Computed properties of LaInTe3 (P3m1)

LaInTe3 was built from LaAlTe3 (P3m1; itself a randomly generated crystal) by replacing Al by In.

Method
VASP relaxed the cell in PBE+D3(BJ), with PBE PAW potentials (In_d, Te, La), a 450 eV cutoff, Gaussian smearing of 0.02 eV, at least 30 steps in each loop of a response to a field. That geometry also served for G0W0@PBE (VASP) and LDA+SOC (GPAW).

Computing times, on virtual CPUs of a shared server
Method | k-points | One run
PBE+D3(BJ) (VASP) | 6×6×2 | not given
LDA+SOC (GPAW) | 6×6×2 | 50 s on 2 CPUs
r2SCAN+D3(BJ) (GPAW) | 6×6×2 | 14 min on 4 CPUs
B3PW91 (PySCF) | 4×4×1 | not given
G0W0@PBE (VASP) | 3×3×1 | not given
One run is the wall time to compute the 5-atom cell from scratch, at fixed geometry with those k-points, plus any analysis of its bands, orbitals and charges, which differs between methods.

The G0W0@PBE gap is rough, as its k-mesh is coarse.

Structure
The crystal is trigonal (P3m1). Its primitive cell in extended XYZ format, in Å:
5
Lattice="4.5646 0 0 -2.2823 3.953 0 0 0 10.2678" pbc="T T T"
In 0 0 6.358
Te 2.282 1.318 0.005
Te 0 0 3.578
Te 0 2.635 7.548
La 0 2.635 1.688

La has 6 Te at 3.13 to 3.24 Å; In has 4 Te at 2.78 to 2.89 Å.

Properties
Property | Method and value
Band gap (eV) | PBE+D3(BJ) gives 0.67, G0W0@PBE gives 0.97, LDA+SOC gives 0.34
Formation energy (eV/atom) | PBE+D3(BJ) gives −0.828
Volume per atom (Å³) | PBE+D3(BJ) gives 37.05
Bulk modulus (GPa) | PBE+D3(BJ) gives 31
Harmonic-mean electron mass (m_e) | PBE+D3(BJ) gives 0.394
Harmonic-mean hole mass (m_e) | LDA+SOC gives 0.46

In PBE+D3(BJ) the gap is nearly direct; the valence edge is mainly Te p; the conduction edge is mainly Te p and In s. The hybrid B3PW91 in the program PySCF disagrees on the band gap, giving 1.43 eV.

Stability
At 0 K, PBE+D3(BJ) finds a vibration that is very soft or unstable, though PBE+D3(BJ) in the program GPAW finds no imaginary vibration at the zone centre.